Relaxed structures: amorphous Ge31Sb17Te45.2S6.8

A learned potential made each cell by melting and quenching, and set its density. DFT then relaxed only the atoms.

A cell of the glass (Ge25S5Sb14Te36), relaxed in r2SCAN-D3:
80
Lattice="13.5797 0 0 0 13.5797 0 0 0 13.5797" pbc="T T T"
Ge 12.552 4.047 0.005
Te 0.31 0.694 0.09
Te 4.066 0.269 0.305
Te 11.371 10.037 0.936
S 2.407 4.099 0.98
Te 8.04 8.042 0.972
Te 6.728 2.42 1.179
Ge 10.358 4.422 1.222
Te 3.487 7.677 1.183
Sb 10.358 0.123 1.735
Te 7.897 12.292 1.879
Te 1.312 10.942 1.965
Ge 4.597 5.188 2.141
Ge 9.113 2.491 2.184
Ge 9.147 9.997 2.314
Ge 0.951 7.595 2.367
Sb 0.687 0.095 2.9
Ge 1.429 5.093 2.861
Te 10.537 6.224 3.165
Sb 3.326 1.262 3.254
Te 13.122 3.178 3.266
Sb 5 8.949 3.408
Te 6.634 6.736 3.948
S 3.331 4.845 4.064
Te 4.3 12.303 4.177
Te 11.268 13.478 4.41
Ge 7.039 0.597 4.704
Te 8.557 2.929 4.697
Te 12.276 9.251 4.732
Ge 1.801 10.918 4.747
Te 2.704 8.36 4.939
Sb 9.36 9.746 5.006
Sb 11.346 4.433 5.22
Ge 9.005 12.462 5.289
Te 1.999 1.337 5.934
Te 6.399 10.158 6.096
Te 0.447 5.63 6.248
S 6.216 1.088 6.801
Sb 6.218 7.439 6.843
Sb 4.18 13.343 6.883
Te 8.883 6.583 7.326
Sb 12.25 9.427 7.474
Te 1.839 11.022 7.574
Ge 12.327 12.151 7.739
Ge 1.572 3.469 7.859
Te 4.379 4.325 7.859
Te 9.588 12.727 7.899
Te 12.273 2.229 8.045
Sb 2.75 8.414 8.254
Te 8.405 3.226 8.619
Sb 0.131 7.09 8.612
Ge 9.933 8.634 8.579
Ge 10.827 4.39 8.911
Sb 8.004 10.472 8.972
Ge 5.169 2.397 9.602
Te 2.47 1.16 9.803
Te 5.145 11.913 9.997
Te 6.535 7.866 10.183
Ge 3.953 5.546 10.284
Ge 7.967 1.297 10.363
Te 1.331 4.675 10.5
Sb 2.152 11.825 10.489
Te 12.634 11.936 10.456
Sb 12.927 1.218 10.559
Te 11.09 7.827 10.837
Te 2.449 8.852 11.176
Ge 4.993 9.626 11.256
Ge 11.048 4.079 11.457
Te 9.039 11.389 11.537
S 5.001 3.69 11.63
Te 10.257 1.497 11.845
Ge 7.201 2.995 12.225
Ge 6.464 12.393 12.511
Te 8.83 5.14 12.568
Ge 2.502 2.186 12.655
Ge 9.678 9.119 12.703
Ge 2.146 5.888 12.914
S 5.442 10.406 13.284
Ge 2.064 12.214 13.301
Te 13.245 6.686 13.564

A cell of the glass (Ge25S6Sb14Te37), relaxed in r2SCAN-D3:
82
Lattice="13.6932 0 0 0 13.6932 0 0 0 13.6932" pbc="T T T"
Sb 9.11 11.605 0.105
S 6.915 12.93 0.206
Ge 11.969 7.185 0.342
Te 7.846 5.07 0.546
Te 1.641 5.284 0.703
Ge 9.322 7.278 0.771
Ge 5.407 11.346 0.821
Ge 4.552 5.247 0.929
Sb 3.353 13.036 1.305
Te 4.132 2.082 1.447
Te 0.393 1.57 1.668
Te 4.81 7.857 1.678
Ge 7.291 1.868 2.038
Ge 11.61 2.405 2.044
Sb 1.547 10.608 1.972
Te 9.766 0.594 2.09
S 12.894 10.986 2.331
S 12.612 7.217 2.497
Ge 8.593 10.702 2.845
S 6.251 10.923 2.998
Ge 2.394 8.103 3.107
Te 8.598 8.039 3.17
Sb 7.901 4.331 3.32
Ge 11.749 9.106 3.448
Te 5.15 4.927 3.87
Te 11.103 3.952 4.106
Sb 4.15 2.258 4.346
Te 1.719 5.179 4.339
Ge 2.251 11.212 4.486
S 3.69 12.968 4.468
Te 6.766 1.046 4.6
Sb 11.905 12.854 4.688
Te 0.63 1.079 4.908
Ge 5.828 12.128 5.019
Ge 13.454 3.497 5.12
Te 3.686 9.197 5.27
Te 9.507 11.146 5.405
Te 13.548 8.781 5.479
Ge 0.174 11.358 5.808
Te 11.004 0.699 6.993
Te 7.797 3.845 6.955
Ge 2.069 5.086 7.004
Te 10.022 7.38 6.985
Sb 7.406 8.717 6.989
Te 4.048 3.439 7.635
Te 5.712 6.613 7.596
Te 13.443 4.101 7.685
Ge 9.418 12.282 7.922
Sb 0.898 12.681 7.999
Ge 12.712 7.406 8.088
Te 7.081 13.652 8.11
Sb 3.772 13.119 8.197
Te 2.057 7.277 8.437
Sb 9.815 5.031 8.482
Ge 8.796 1.991 8.666
Te 12.234 10.012 8.981
Sb 2.418 1.781 9.209
S 7.475 9.727 9.24
Ge 12.185 13.457 9.311
Ge 4.533 8.02 9.51
Sb 1.278 10.576 10.048
Te 12.107 2.187 10.431
Ge 8.759 8.43 10.601
Te 4.221 11.639 10.646
Te 8.202 5.888 10.724
Te 12.169 6.318 10.694
Te 9.545 12.326 10.876
Ge 11.201 8.734 10.98
Ge 7.012 13.528 10.965
Te 7.914 2.443 11.319
Te 4.681 6.055 11.48
Sb 1.719 6.168 11.575
Te 3.812 2.066 11.673
Te 0.498 12.603 11.895
Ge 10.299 1.45 12.312
Ge 3.014 13.306 12.31
Te 1.714 8.77 12.648
Sb 0.338 3.065 12.836
Ge 4.494 8.665 12.777
Te 7.789 9.034 13.024
Te 11.793 9.841 13.254
Te 11.321 3.871 13.572

A cell of the glass (Ge25S5Sb14Te37), relaxed in r2SCAN-D3:
81
Lattice="13.6446 0 0 0 13.6446 0 0 0 13.6446" pbc="T T T"
Ge 8.412 1.463 0.008
Te 12.855 10.856 0.034
Sb 7.076 10.427 0.109
Te 10.089 3.95 0.191
Te 2.62 9.245 0.328
Te 7.384 7.045 0.647
S 6.528 3.25 0.938
Ge 11.972 5.708 1.418
Ge 12.582 13.004 1.482
Te 1.036 3.84 1.849
Ge 8.095 4.648 1.992
Ge 9.085 0.846 2.446
Sb 4.195 8.097 2.366
Te 1.347 13.367 2.519
Te 4.55 0.551 2.601
Te 0.017 8.025 2.708
Te 5.582 10.496 2.762
Te 9.904 10.216 3.05
Ge 10.736 12.698 3.182
Sb 3.793 3.456 3.33
S 10.216 2.544 3.429
Ge 6.93 0.851 3.742
Ge 0.372 5.579 3.924
Sb 0.048 2.022 4
Ge 11.641 8.651 4.281
Te 10.226 6.378 4.524
Sb 0.802 11.264 4.494
Te 6.508 3.285 4.93
Te 2.976 8.796 4.905
S 6.36 7.183 5.022
Te 2.726 5.605 5.3
Ge 4.165 0.318 5.395
Ge 5.708 9.445 5.369
Te 11.883 13.216 5.469
Te 6.689 12.716 5.602
Ge 10.312 1.986 5.711
Sb 2.35 2.657 5.697
S 12.255 3.212 6.143
Ge 12.369 5.575 6.223
Ge 8.271 7.285 6.158
Te 12.839 9.219 6.539
Te 2.262 12.423 6.532
Te 8.557 9.805 6.878
Sb 5.906 1.764 7.268
Te 8.221 5.59 8.13
Ge 3.62 9.777 8.1
Ge 8.497 2.299 8.171
S 4.677 3.718 8.341
Te 9.225 13.291 8.303
Ge 10.871 5.691 8.358
Sb 10.953 10.058 8.668
Te 4.56 7.194 8.776
Te 1.034 5.333 8.887
Te 0.699 1.713 9.256
Te 5.642 11.369 9.276
Ge 7.285 9.13 9.351
Te 13.045 12.067 9.61
Sb 2.995 0.158 9.697
Ge 11.26 0.515 9.847
Te 11.416 7.664 9.975
Te 1.654 9.61 9.982
Ge 4.47 2.386 10.112
Te 11.004 3.749 10.176
Ge 2.359 7.121 10.209
Ge 7.776 12.676 10.737
Te 7.065 2.055 10.766
Sb 0.086 3.945 11.12
Te 8.961 10.179 11.217
Sb 5.718 7.301 11.56
Sb 4.698 10.018 11.992
Ge 0.145 12.727 12.097
Te 3.589 3.491 12.286
Ge 9.06 5.979 12.271
Te 2.75 13.149 12.439
Te 10.198 13.369 12.357
Ge 6.289 4.239 12.478
Sb 3.06 6.512 12.76
Te 13.257 6.586 12.841
Sb 12.502 1.196 13.155
Te 6.404 13.157 13.282
Te 10.68 7.703 13.638

A cell of the glass (Ge25S6Sb14Te37), relaxed in r2SCAN-D3:
82
Lattice="13.6932 0 0 0 13.6932 0 0 0 13.6932" pbc="T T T"
Te 5.571 6.722 0.404
Te 2.138 4.112 0.506
Ge 1.527 11.015 0.494
Ge 12.181 5.24 0.835
Te 6.032 2.587 1.179
S 10.008 6.083 1.33
Te 1.089 0.142 1.36
Te 3.999 10.49 1.556
Sb 13.071 8.031 1.752
Ge 5.027 12.899 1.862
Ge 8.837 13.677 1.98
Te 10.982 12.274 2.208
Ge 4.032 3.786 2.288
Te 9.859 2.327 2.662
Sb 7.763 4.245 2.72
Te 0.166 10.502 2.944
Te 4.811 6.171 3.013
Ge 3.056 0.094 3.074
Te 10.455 8.455 3.512
Te 6.998 12.595 3.454
Sb 1.04 6.495 3.598
Te 12.707 4.531 3.775
Te 3.016 2.432 4.279
Ge 2.537 9.805 4.288
Te 13.085 0.883 4.498
Sb 10.296 5.805 4.686
Ge 11.476 12.521 4.845
S 7.068 3.202 4.893
Te 2.377 12.373 5.307
Te 1.008 8.119 5.919
Sb 11.439 9.702 5.876
Te 9.43 0.216 5.988
Ge 9.033 3.088 6.11
Te 7.723 6.859 6.325
Te 4.87 9.19 6.399
Te 8.759 10.461 6.36
Ge 5.245 2.185 6.464
Te 4.007 5.116 6.505
Te 6.049 13.075 6.86
Sb 12.367 1.913 6.988
Te 11.653 6.546 7.018
Te 0.67 3.855 7.382
Ge 3.925 11.472 7.418
Ge 6.237 5.366 7.815
Ge 3.068 2.878 8.01
Ge 3.338 7.603 8.086
Ge 7.346 8.899 8.145
Te 7.356 3.029 8.378
Sb 0.202 0.048 8.541
Te 12.207 11.534 8.528
Sb 9.604 12.673 8.645
Ge 9.669 5.93 8.724
Te 0.429 6.571 9.639
Te 2.04 9.994 9.595
Sb 6.495 13.361 9.637
Te 9.787 8.462 9.711
S 10.278 1.134 9.84
Te 5.63 6.799 9.872
S 3.042 3.682 10.111
S 6.497 10.982 10.098
Te 3.597 13.652 10.056
Ge 11.855 5.294 10.284
Ge 12.363 0.785 10.553
Sb 0.011 8.802 11.248
Te 13.236 3.175 11.338
Sb 5.199 3.526 11.32
Ge 2.767 11.618 11.617
Ge 9.842 11.844 11.777
Sb 8.087 8.257 11.966
Te 9.071 3.71 12.187
Ge 4.263 1.24 12.296
S 11.736 6.514 12.257
Sb 5.226 10.6 12.303
Ge 3.678 5.634 12.369
Te 12.309 12.715 12.456
Ge 9.546 6.186 12.84
Ge 1.861 1.634 12.997
Te 8.263 0.149 13.055
Ge 5.703 13.092 13.184
Te 1.656 8.116 13.496
Sb 11.311 2.744 13.563
Te 9.618 9.935 13.613

A cell of the glass (Ge26S5Sb14Te37), relaxed in r2SCAN-D3:
82
Lattice="13.6898 0 0 0 13.6898 0 0 0 13.6898" pbc="T T T"
Te 3.434 9.494 0.118
Ge 1.392 11.315 0.435
Sb 6.785 2.814 0.568
Te 5.631 12.535 0.563
Sb 1.726 7.302 0.846
Ge 11.162 11.524 0.904
Ge 2.15 4.1 1.139
Te 9.911 5.303 1.255
Te 13.186 9.842 1.483
Ge 3.902 0.513 1.573
S 3.669 5.951 1.632
Te 9.612 9.466 1.897
Te 1.358 13.51 1.87
Sb 7.353 7.099 2.206
Ge 10.447 0.82 2.462
Sb 6.252 4.471 2.942
Ge 11.103 7.326 2.943
S 11.416 12.588 2.953
Sb 6.723 11.816 3.1
Te 12.167 2.67 3.27
Te 5.478 8.925 3.401
Ge 5.004 1.704 3.499
Te 2.468 2.868 3.642
Sb 9.009 4.058 3.702
Te 8.21 0.925 3.762
Te 0.431 6.019 3.985
Ge 0.364 11.026 3.989
Sb 3.177 5.474 4.534
S 2.103 9.511 4.486
Te 9.123 6.796 4.748
Te 4.682 12.867 4.706
Te 12.113 9.377 5.313
Ge 0.728 8.096 5.523
Te 0.77 0.261 5.719
Ge 12.328 1.74 5.732
Ge 6.827 8.503 5.715
S 8.33 10.281 5.657
Te 5.122 2.531 6.387
Te 10.496 0.178 6.77
Te 12.298 3.96 7.066
Te 2.537 4.731 7.313
Te 4.757 9.358 7.303
Ge 7.288 1.252 7.399
Ge 9.183 9.851 7.685
Sb 5.805 4.851 7.784
Te 8.541 3.691 7.932
Sb 1.833 7.393 7.918
Ge 11.757 9.783 8.057
Te 1.483 10.879 8.146
Sb 4.147 12.066 8.12
Ge 0.45 13.303 8.213
S 11.555 7.41 8.308
Te 8.079 7.572 8.603
Te 7.826 11.693 8.973
Te 2.486 0.943 9.153
Sb 11.734 0.182 9.283
Ge 13.442 6.337 9.295
Ge 12.583 2.814 9.414
Ge 6.027 9.232 9.776
Te 6.061 1.116 9.95
Sb 4.992 3.751 10.319
Ge 10.219 7.344 10.298
Ge 8.725 2.448 10.413
Sb 1.308 3.586 10.453
Te 4.216 6.971 10.728
Te 4.475 11.53 10.914
Ge 2.18 9.855 10.953
Te 11.04 4.148 11.079
Te 10.746 9.999 11.311
Te 13.563 7.783 11.548
Ge 8.642 11.676 11.51
Te 0.409 11.886 11.692
Ge 2.513 13.641 11.746
Te 7.373 4.409 11.797
Ge 1.824 6.111 12.062
Te 0.613 2.03 12.721
Te 7.146 9.581 12.771
Ge 9.476 8.266 13.152
Sb 5.452 7.354 13.343
Te 4.017 2.606 13.498
Te 10.032 1.177 13.584
Ge 11.823 3.2 13.564

A cell of the glass (Ge25S6Sb14Te37), relaxed in r2SCAN-D3:
82
Lattice="13.6932 0 0 0 13.6932 0 0 0 13.6932" pbc="T T T"
Te 7.523 13.291 0.004
Te 12.089 8.309 0.311
Ge 5.249 8.59 0.325
Sb 9.661 1.479 0.418
Ge 1.797 13.423 0.536
Sb 6.513 4.749 0.601
S 11.698 4.622 0.729
Te 1.108 2.396 0.883
Ge 13.306 6.112 1.132
Te 7.761 8.264 1.447
Te 11.764 13.019 1.413
Ge 5.227 0.462 1.451
Sb 13.524 10.378 1.794
Te 3.844 6.103 2.028
Ge 9.25 11.868 1.984
Te 3.98 10.407 2.082
Ge 8.914 1.622 3.037
Ge 10.563 7.187 2.966
Sb 2.064 8.568 3.08
Te 1.731 12.774 3.094
Ge 13.166 0.555 3.592
Te 6.774 3.014 3.58
Sb 6.67 6.76 3.573
Te 13.101 6.184 3.738
S 8.597 13.229 3.747
Te 11.117 9.714 3.811
Ge 6.327 10.525 3.775
Te 3.179 2.688 3.892
Te 10.823 2.794 4.404
Ge 2.801 5.381 4.504
S 5.557 8.559 4.744
Ge 5.23 1.592 5.346
Ge 1.015 1.946 5.26
Te 9.015 6.528 5.317
Te 1.314 10.076 5.51
Te 12.277 12.73 5.586
Te 4.802 11.738 5.722
S 4.625 5.704 5.902
Sb 12.629 8.484 5.901
Te 8.649 10.555 6.044
Ge 10.82 1.015 6.358
Te 13.577 3.95 6.625
Ge 5.312 3.737 6.745
Te 2.158 0.22 6.869
Ge 7.631 8.227 6.918
Te 8.195 0.735 7.264
Ge 2.849 8.899 7.55
Sb 6.776 11.833 7.67
Ge 12.394 2.059 8.001
Te 7.41 4.537 8.146
Sb 0.862 7.091 8.212
Te 11.578 9.952 8.198
Te 10.93 5.853 8.501
Ge 9.6 8.099 8.554
Ge 0.637 0.811 8.883
Sb 3.612 3.696 8.994
Te 4.952 7.715 9.162
Te 2.688 10.985 9.224
S 13.154 12.755 9.58
Te 4.887 0.373 9.901
Ge 8.706 0.923 9.919
Te 10.904 2.476 10.129
Sb 2.705 6.146 10.139
Sb 13.376 8.839 10.14
Ge 5.962 3.971 10.254
Te 9.585 12.328 10.742
Sb 2.342 1.85 10.753
Ge 3.971 9.485 10.894
Te 0.207 4.219 11.145
Sb 11.602 6.73 11.12
Te 9.3 8.375 11.138
Ge 6.589 1.834 11.343
Ge 11.948 13.684 11.345
Te 6.145 6.117 11.812
Te 5.992 10.447 12.156
Te 8.693 3.763 12.734
Te 2.131 8.349 12.66
Te 0.937 11.304 12.905
Ge 12.541 2.868 13.172
S 3.859 13.253 13.428
Te 4.868 2.595 13.496
Sb 1.904 5.3 13.604
